Relaxed surfaces of Lu3Ga5O12 (Ia-3d)

Miller indices refer to the conventional cell with roughly a = 12.3 Å. A slab's termination, or an adsorbate's site, needn't be the most stable one. Unless it was free, the lattice is the bulk crystal's, which may come from another functional.

A (100) slab (40 Ga, 24 Lu and 96 O atoms), relaxed in r2SCAN with the first 60 atoms held:
160
Lattice="12.1715 0 0 0 12.1715 0 0 0 27.4115" pbc="T T F"
O 7.296 2.35 11.861
O 4.875 3.736 11.861
O 10.961 8.436 11.861
O 1.211 9.822 11.861
Lu 1.521 0 12.184
Ga 4.564 0 12.184
Lu 7.607 0 12.184
Ga 10.65 0 12.184
Ga 3.043 3.043 12.184
Ga 9.129 3.043 12.184
Ga 1.521 6.086 12.184
Lu 4.564 6.086 12.184
Ga 7.607 6.086 12.184
Lu 10.65 6.086 12.184
Ga 3.043 9.129 12.184
Ga 9.129 9.129 12.184
O 1.211 2.35 12.508
O 10.961 3.736 12.508
O 4.875 8.436 12.508
O 7.296 9.822 12.508
O 9.452 1.211 12.877
O 2.719 4.875 12.877
O 8.805 7.296 12.877
O 3.366 10.961 12.877
O 5.762 0.693 13.395
O 6.409 5.393 13.395
O 0.323 6.779 13.395
O 11.848 11.479 13.395
Ga 0 3.043 13.706
Lu 6.086 3.043 13.706
Lu 0 9.129 13.706
Ga 6.086 9.129 13.706
O 3.736 2.719 14.017
O 8.436 3.366 14.017
O 2.35 8.805 14.017
O 9.822 9.452 14.017
O 1.832 0.323 14.534
O 10.339 5.762 14.534
O 4.253 6.409 14.534
O 7.918 11.848 14.534
O 11.479 1.832 14.904
O 0.693 4.253 14.904
O 6.779 7.918 14.904
O 5.393 10.339 14.904
Ga 0 0 15.227
Ga 6.086 0 15.227
Ga 3.043 1.521 15.227
Lu 9.129 1.521 15.227
Lu 3.043 4.564 15.227
Ga 9.129 4.564 15.227
Ga 0 6.086 15.227
Ga 6.086 6.086 15.227
Ga 3.043 7.607 15.227
Lu 9.129 7.607 15.227
Lu 3.043 10.65 15.227
Ga 9.129 10.65 15.227
O 6.779 1.832 15.551
O 5.393 4.253 15.551
O 11.479 7.918 15.551
O 0.693 10.339 15.551
O 10.214 2.805 7.537
O 1.957 3.281 7.537
Ga 0 3.043 7.731
O 10.007 8.888 7.948
Lu 0 9.129 7.85
O 2.164 9.369 7.948
O 10.444 0.036 8.456
O 1.727 6.05 8.456
O 7.967 6.346 8.463
O 4.205 11.912 8.463
Ga 9.493 1.584 8.767
Ga 2.679 4.502 8.767
O 0.528 1.714 8.882
O 11.643 4.372 8.882
O 5.328 7.746 8.883
O 6.843 10.512 8.883
Ga 9.133 7.643 9.002
Ga 3.039 10.614 9.002
Lu 3.203 7.576 9.132
Lu 8.968 10.681 9.132
Ga 6.01 0.04 9.173
Lu 3.016 1.501 9.23
Lu 9.156 4.585 9.23
Ga 6.162 6.046 9.173
Ga 12.104 0.032 9.34
O 7.956 0.629 9.261
O 4.216 5.457 9.261
Ga 0.068 6.053 9.34
O 5.236 1.814 9.464
O 6.935 4.272 9.464
O 0.432 7.893 9.45
O 11.739 10.364 9.45
O 10.34 6.408 9.775
O 1.831 11.85 9.775
O 9.839 2.697 10.295
O 2.333 3.389 10.295
O 8.453 8.777 10.32
O 3.719 9.48 10.32
Lu 6.086 9.129 10.389
Ga 6.086 3.043 10.523
Lu 0 3.043 10.7
Ga 0 9.129 10.719
O 6.354 6.686 10.999
O 5.818 11.571 10.999
O 11.867 0.718 11.071
O 0.305 5.368 11.071
O 2.737 7.253 11.395
O 9.435 11.004 11.395
O 3.325 1.198 11.505
O 8.846 4.888 11.505
O 4.254 0.345 15.946
O 7.917 5.74 15.946
O 1.837 6.387 15.868
O 10.334 11.87 15.868
O 2.401 2.775 16.373
O 9.771 3.311 16.373
O 3.829 8.844 16.405
O 8.342 9.414 16.405
Lu 6.086 9.129 16.624
Ga 6.086 3.043 16.72
Lu 0 3.043 16.93
Ga 0 9.129 16.887
O 0.464 0.69 17.018
O 11.708 5.396 17.018
O 5.815 6.81 17.039
O 6.356 11.448 17.039
O 8.774 1.002 17.755
O 3.398 5.084 17.755
O 9.393 7.316 17.755
O 1.396 8.357 17.838
O 10.776 9.9 17.838
O 2.778 10.941 17.755
O 4.795 2.614 18.002
O 7.377 3.472 18.002
Lu 4.573 0.142 18.215
Lu 10.868 0.059 18.183
Ga 9.302 2.997 18.165
Ga 2.869 3.089 18.165
Lu 7.599 5.944 18.215
Lu 1.304 6.027 18.183
Ga 3.053 9.113 18.169
Ga 9.119 9.145 18.169
Ga 4.662 6.22 18.419
Ga 7.51 12.037 18.419
Ga 1.533 0.06 18.497
O 10.916 2.244 18.517
O 1.256 3.842 18.517
Ga 10.639 6.026 18.497
O 2.849 1.304 18.886
O 9.323 4.782 18.886
O 4.129 7.871 19.098
O 8.042 10.386 19.098
O 7.224 7.902 19.157
O 4.948 10.355 19.157
O 6.337 0.907 19.433
O 5.835 5.178 19.433
O 11.976 6.516 19.528
O 0.195 11.741 19.528
Lu 6.086 3.043 19.584
Ga 6.086 9.129 19.586

A (110) slab (40 Ga, 24 Lu and 96 O atoms), relaxed in r2SCAN:
160
Lattice="10.5409 0 0 -3.5136 9.938 0 0 0 32.4532" pbc="T T F"
O 6.007 1.729 7.71
O -0.284 6.924 7.821
O 3.133 0.197 7.89
Ga 4.954 0.388 7.978
O 1.856 3.28 8.169
O 5.085 8.849 8.19
O 9.28 3.545 8.421
Ga -0.927 8.359 8.579
Ga 1.948 1.538 8.687
O 2.085 5.963 8.724
Lu 7.038 3.257 8.781
Lu 6.006 7.135 8.826
Lu -0.032 5.245 8.917
O -2.698 8.279 8.86
Ga 2.97 4.404 9.046
O 4.786 4.74 9.067
O 7.367 5.324 9.082
O 0.331 0.924 9.345
O 2.144 9.23 9.301
Ga -0.652 2.415 9.722
Ga 2.499 7.372 9.791
Lu 4.345 9.749 9.825
O 8.135 1.967 10.195
O 2.758 1.654 10.32
O 4.279 7.53 10.322
O -0.423 8.777 10.41
O 5.704 2.729 10.714
Ga 7.863 5.694 10.79
Lu -2.634 9.167 10.84
Ga 4.802 4.297 10.91
O -0.854 5.937 10.95
O 0.238 3.349 11.036
O 2.919 4.203 11.046
O 6.827 7.19 10.991
Lu 4.42 0.597 11.08
O 1.714 6.923 11.346
O 5.769 9.412 11.61
O 6.559 0.502 11.757
Ga 1.885 2.584 11.787
Ga 7.173 2.384 11.941
Ga 0.005 7.477 11.891
Ga 5.265 7.467 12.038
O 7.628 4.366 12.052
O 4.946 5.496 12.274
O 1.034 0.878 12.503
O -1.618 8.203 12.722
O 3.497 1.777 12.767
O 0.842 9.138 12.78
Ga 9.793 0.651 12.947
Lu -0.778 4.364 12.866
Lu 2.68 5.618 12.91
O 8.775 2.177 12.986
O 3.695 7.766 13.102
Ga 2.653 9.273 13.104
O 1.423 3.708 13.354
O 0.437 6.242 13.428
O 6.281 2.705 13.692
O 6.162 7.276 13.782
Lu 2.671 0.032 14.079
Ga 4.499 2.488 14.13
Lu 6.21 4.974 14.136
Ga -2.578 7.438 14.088
O 8.343 5.679 14.425
O 4.082 4.223 14.503
O 9.378 0.067 14.65
O 3.111 9.913 14.762
Lu 8.001 1.873 15.15
Ga 0.985 3.134 15.066
O -0.808 3.546 15.071
O 2.708 6.385 15.138
Ga 0.926 6.82 15.11
Lu 4.461 8.067 15.204
O -2.159 8.644 15.404
O 4.074 1.29 15.455
O 1.347 1.367 15.452
O 0.576 8.588 15.523
O 7.22 3.864 15.995
O 5.207 6.046 15.998
Ga 0.072 0.006 16.187
Ga -1.686 4.957 16.203
Ga 5.343 0.006 16.266
Ga 3.584 4.957 16.25
O 1.95 3.864 16.458
O -0.063 6.046 16.455
O 5.846 8.588 16.931
O 9.344 1.29 16.999
O 6.617 1.367 17.001
O 3.112 8.644 17.049
Lu -0.81 8.067 17.249
Lu 2.73 1.873 17.303
O 7.979 6.385 17.316
Ga 6.196 6.82 17.344
Ga 6.256 3.134 17.387
O 4.462 3.546 17.383
O -2.159 9.913 17.691
O 4.107 0.067 17.803
O -1.189 4.223 17.95
O 3.073 5.679 18.028
Ga -0.772 2.488 18.323
Lu 0.94 4.974 18.318
Lu 7.941 0.032 18.374
Ga 2.693 7.438 18.365
O 0.892 7.276 18.671
O 1.011 2.705 18.762
O 5.707 6.242 19.025
O 6.694 3.708 19.1
Ga -2.617 9.273 19.349
O -1.576 7.766 19.351
Ga 4.523 0.651 19.506
O 3.505 2.177 19.467
Lu 7.951 5.618 19.543
Lu 4.492 4.364 19.587
O 8.768 1.777 19.686
O 3.652 8.203 19.731
O 6.113 9.138 19.674
O 6.305 0.878 19.95
O -0.324 5.496 20.18
O 2.357 4.366 20.402
Ga -0.005 7.467 20.415
Ga 1.902 2.384 20.512
Ga 5.276 7.477 20.562
O 1.288 0.502 20.697
Ga 7.155 2.584 20.667
O 0.498 9.412 20.843
O 6.984 6.923 21.107
Lu 9.691 0.597 21.373
O 5.508 3.349 21.417
O 8.189 4.203 21.408
Ga -0.469 4.297 21.543
O 4.416 5.937 21.504
O 1.557 7.19 21.462
Lu 2.636 9.167 21.613
O 0.434 2.729 21.739
Ga 2.592 5.694 21.663
O 4.847 8.777 22.043
O 8.028 1.654 22.133
O -0.992 7.53 22.131
O 2.864 1.967 22.258
Lu -0.925 9.749 22.628
Ga 4.618 2.415 22.731
Ga 7.77 7.372 22.663
O 5.602 0.924 23.109
O -3.126 9.23 23.152
Ga 8.241 4.404 23.408
O -0.484 4.74 23.386
O 2.097 5.324 23.371
Lu 5.239 5.245 23.537
Lu 0.736 7.135 23.627
O 2.572 8.279 23.593
Lu 1.768 3.257 23.672
O 7.356 5.963 23.729
Ga 7.219 1.538 23.766
Ga 4.343 8.359 23.874
O 4.009 3.545 24.032
O 7.126 3.28 24.284
O -0.185 8.849 24.263
Ga 10.225 0.388 24.475
O 8.404 0.197 24.563
O 4.987 6.924 24.632
O 0.737 1.729 24.744

A (100) slab (40 Ga, 24 Lu and 96 O atoms), relaxed in r2SCAN with the first 64 atoms held:
160
Lattice="12.1715 0 0 0 12.1715 0 0 0 27.1006" pbc="T T F"
O 8.805 1.211 11.491
O 3.366 4.875 11.491
O 9.452 7.296 11.491
O 2.719 10.961 11.491
O 4.875 2.35 11.861
O 7.296 3.736 11.861
O 1.211 8.436 11.861
O 10.961 9.822 11.861
Ga 1.521 0 12.184
Lu 4.564 0 12.184
Ga 7.607 0 12.184
Lu 10.65 0 12.184
Ga 3.043 3.043 12.184
Ga 9.129 3.043 12.184
Lu 1.521 6.086 12.184
Ga 4.564 6.086 12.184
Lu 7.607 6.086 12.184
Ga 10.65 6.086 12.184
Ga 3.043 9.129 12.184
Ga 9.129 9.129 12.184
O 10.961 2.35 12.508
O 1.211 3.736 12.508
O 7.296 8.436 12.508
O 4.875 9.822 12.508
O 2.719 1.211 12.877
O 9.452 4.875 12.877
O 3.366 7.296 12.877
O 8.805 10.961 12.877
O 6.409 0.693 13.395
O 5.762 5.393 13.395
O 11.848 6.779 13.395
O 0.323 11.479 13.395
Ga 0 3.043 13.706
Lu 6.086 3.043 13.706
Lu 0 9.129 13.706
Ga 6.086 9.129 13.706
O 8.436 2.719 14.017
O 3.736 3.366 14.017
O 9.822 8.805 14.017
O 2.35 9.452 14.017
O 10.339 0.323 14.534
O 1.832 5.762 14.534
O 7.918 6.409 14.534
O 4.253 11.848 14.534
O 0.693 1.832 14.904
O 11.479 4.253 14.904
O 5.393 7.918 14.904
O 6.779 10.339 14.904
Ga 0 0 15.227
Ga 6.086 0 15.227
Lu 3.043 1.521 15.227
Ga 9.129 1.521 15.227
Ga 3.043 4.564 15.227
Lu 9.129 4.564 15.227
Ga 0 6.086 15.227
Ga 6.086 6.086 15.227
Lu 3.043 7.607 15.227
Ga 9.129 7.607 15.227
Ga 3.043 10.65 15.227
Lu 9.129 10.65 15.227
O 5.393 1.832 15.551
O 6.779 4.253 15.551
O 0.693 7.918 15.551
O 11.479 10.339 15.551
Ga 0 3.043 7.266
Ga 6.086 9.129 7.266
O 3.926 2.777 7.929
Lu 6.086 3.043 7.864
O 8.246 3.309 7.929
O 2.16 8.863 7.929
Lu 0 9.129 7.864
O 10.012 9.395 7.929
O 1.81 0.257 8.481
O 10.362 5.829 8.481
O 4.276 6.343 8.481
O 7.896 11.914 8.481
O 11.431 1.846 8.705
O 0.741 4.24 8.705
O 6.827 7.931 8.705
O 5.345 10.326 8.705
Ga 3.058 1.535 9
Ga 9.114 4.55 9
Ga 3.028 7.621 9
Ga 9.144 10.636 9
Ga 0.049 0.191 9.245
Ga 12.122 5.895 9.245
Ga 6.037 6.277 9.245
Ga 6.135 11.981 9.245
Lu 9.111 1.539 9.258
Lu 3.06 4.547 9.258
Lu 9.146 7.625 9.258
Lu 3.025 10.633 9.258
O 6.597 1.754 9.413
O 5.574 4.331 9.413
O 11.66 7.84 9.413
O 0.511 10.417 9.413
O 4.269 0.296 9.678
O 7.903 5.79 9.678
O 1.817 6.382 9.678
O 10.355 11.876 9.678
O 2.373 2.692 10.287
O 9.798 3.393 10.287
O 3.713 8.778 10.287
O 8.459 9.479 10.287
Lu 0 3.043 10.668
Ga 6.086 3.043 10.716
Ga 0 9.129 10.716
Lu 6.086 9.129 10.668
O 0.325 0.753 10.992
O 11.846 5.333 10.992
O 5.76 6.839 10.992
O 6.411 11.418 10.992
O 7.939 0.284 15.834
O 4.232 5.802 15.834
O 10.318 6.369 15.834
O 1.854 11.888 15.834
O 9.868 2.737 16.328
O 2.303 3.349 16.328
O 8.389 8.823 16.328
O 3.782 9.435 16.328
Ga 6.086 3.043 16.858
Ga 0 9.129 16.858
O 11.83 0.698 17
Lu 0 3.043 16.967
O 0.341 5.388 17
O 6.427 6.783 17
Lu 6.086 9.129 16.967
O 5.744 11.474 17
O 3.49 1.256 17.583
O 8.682 4.83 17.583
O 2.596 7.342 17.583
O 9.575 10.915 17.583
O 7.418 2.273 17.788
O 4.754 3.813 17.788
O 10.839 8.359 17.788
O 1.332 9.898 17.788
Ga 9.17 2.938 18.124
Ga 3.002 3.147 18.124
Ga 9.087 9.024 18.124
Ga 3.084 9.233 18.124
Lu 7.634 0.008 18.208
Lu 4.538 6.078 18.208
Lu 10.623 6.094 18.208
Lu 1.548 12.163 18.208
Ga 10.732 0.012 18.37
Ga 1.44 6.074 18.37
Ga 7.525 6.098 18.37
Ga 4.646 12.159 18.37
O 1.376 2.258 18.517
O 10.796 3.828 18.517
O 4.71 8.343 18.517
O 7.462 9.914 18.517
O 9.42 1.185 18.839
O 2.752 4.901 18.839
O 8.838 7.271 18.839
O 3.334 10.986 18.839
O 5.993 0.475 19.457
O 6.179 5.611 19.457
O 0.093 6.561 19.457
O 12.079 11.697 19.457
